Relaxed surfaces of IrPSi (Pmn21)

Miller indices refer to the conventional cell with roughly a = 3.0 Å, b = 6.0 Å, c = 5.1 Å. A slab's termination, or an adsorbate's site, needn't be the most stable one. Unless it was free, the lattice is the bulk crystal's, which may come from another functional.

A (101) slab (10 Ir, 10 P and 10 Si atoms), relaxed in r2SCAN with the first 6 atoms held:
30
Lattice="6.0042 0 0 0 6.0252 0 0 0 25.2031" pbc="T T F"
P 5.517 0.772 12.194
P 2.515 5.253 12.194
Ir 3.286 1.472 12.612
Ir 0.284 4.553 12.612
Si 1.015 2.31 13.009
Si 4.017 3.715 13.009
P 2.282 0.776 7.065
P 5.284 5.249 7.065
Ir 0.161 1.369 7.665
Ir 3.163 4.656 7.665
Si 3.881 2.303 7.828
Si 0.879 3.722 7.828
P 0.889 0.774 9.689
P 3.892 5.251 9.689
Ir 4.64 1.476 10.113
Ir 1.638 4.55 10.113
Si 2.402 2.317 10.465
Si 5.404 3.708 10.465
P 4.145 0.772 14.697
P 1.143 5.253 14.697
Ir 1.945 1.444 15.139
Ir 4.947 4.581 15.139
Si 5.645 2.315 15.477
Si 2.642 3.71 15.477
P 2.468 0.712 17.423
P 5.47 5.313 17.423
Ir 0.235 1.522 17.548
Ir 3.238 4.503 17.548
Si 4.045 2.331 17.838
Si 1.043 3.694 17.838

A (100) slab (20 Ir, 20 P and 20 Si atoms), relaxed in r2SCAN:
60
Lattice="6.0252 0 0 0 10.5547 0 0 0 28.6381" pbc="T T F"
P 0.743 3.574 7.02
Ir 4.583 2.689 7.2
Si 2.343 1.956 7.305
P 5.305 0.924 8.426
Si 3.718 4.41 8.55
Ir 1.515 0.177 8.649
P 5.293 6.112 8.643
Ir 1.392 5.096 8.66
Si 3.664 9.813 8.773
P 0.752 8.81 9.831
Si 2.27 7.049 9.886
Ir 4.531 7.93 9.955
Si 2.309 1.783 10.114
Ir 4.563 2.585 10.09
P 0.764 3.474 10.091
Si 3.737 4.429 11.439
P 5.281 6.142 11.393
P 5.231 0.809 11.469
Ir 1.489 5.274 11.473
Si 3.686 9.654 11.494
Ir 1.442 10.472 11.48
Si 2.298 1.756 12.894
Ir 4.554 2.601 12.897
P 0.777 3.487 12.883
Si 2.325 7.044 12.864
Ir 4.57 7.865 12.872
P 0.782 8.736 12.881
P 5.26 0.835 14.316
Si 3.721 4.4 14.309
Ir 1.474 5.235 14.32
P 5.26 6.113 14.322
Si 3.721 9.678 14.329
Ir 1.474 10.512 14.318
Si 2.298 7.034 15.744
Ir 4.554 7.878 15.741
Si 2.325 1.767 15.774
Ir 4.57 2.588 15.766
P 0.782 3.458 15.757
P 0.777 8.764 15.755
Si 3.686 4.377 17.144
P 5.281 0.865 17.245
Ir 1.442 5.195 17.158
P 5.231 6.087 17.169
Si 3.737 9.706 17.199
Ir 1.489 10.551 17.165
Si 2.309 7.06 18.524
Ir 4.563 7.862 18.548
P 0.764 8.751 18.548
Ir 4.531 2.652 18.683
Si 2.27 1.771 18.752
P 0.752 3.533 18.807
Si 3.664 4.536 19.865
P 5.293 0.835 19.995
Ir 1.515 5.454 19.989
Ir 1.392 10.374 19.978
Si 3.718 9.687 20.088
P 5.305 6.202 20.212
Si 2.343 7.234 21.333
Ir 4.583 7.967 21.438
P 0.743 8.851 21.618

A (111) slab (10 Ir, 10 P and 10 Si atoms), relaxed in r2SCAN with the first 12 atoms held:
30
Lattice="6.0042 0 0 1.3658 6.5297 0 0 0 25.4965" pbc="T T F"
Si 5.113 2.946 10.828
P 6.612 5.976 11.21
Ir 4.381 5.169 11.326
Si 2.111 4.242 11.369
P 2.244 0.871 11.805
Ir 6.017 1.355 12.461
Si 3.747 1.976 13.15
P 5.246 5.006 13.532
Ir 3.015 4.199 13.648
Si 0.745 3.272 13.692
P 2.244 6.43 14.127
Ir 4.652 0.385 14.783
P 4.91 4.475 7.244
Ir 2.996 3.448 8.012
Si 6.742 3.967 8.518
P 0.559 0.47 8.772
Ir 5.821 6.124 9.046
Si 3.498 5.407 9.091
P 3.644 1.841 9.459
Ir 1.357 2.313 10.109
Si 2.366 1.034 15.448
P 3.803 4.067 15.919
Si 5.344 2.327 15.968
Ir 1.635 3.251 15.981
P 6.674 5.384 16.606
Ir 4.447 6.036 17.037
Si 0.9 0.067 17.699
Ir 6.111 2.138 18.121
Si 3.89 1.404 18.186
P 2.267 3.031 18.33
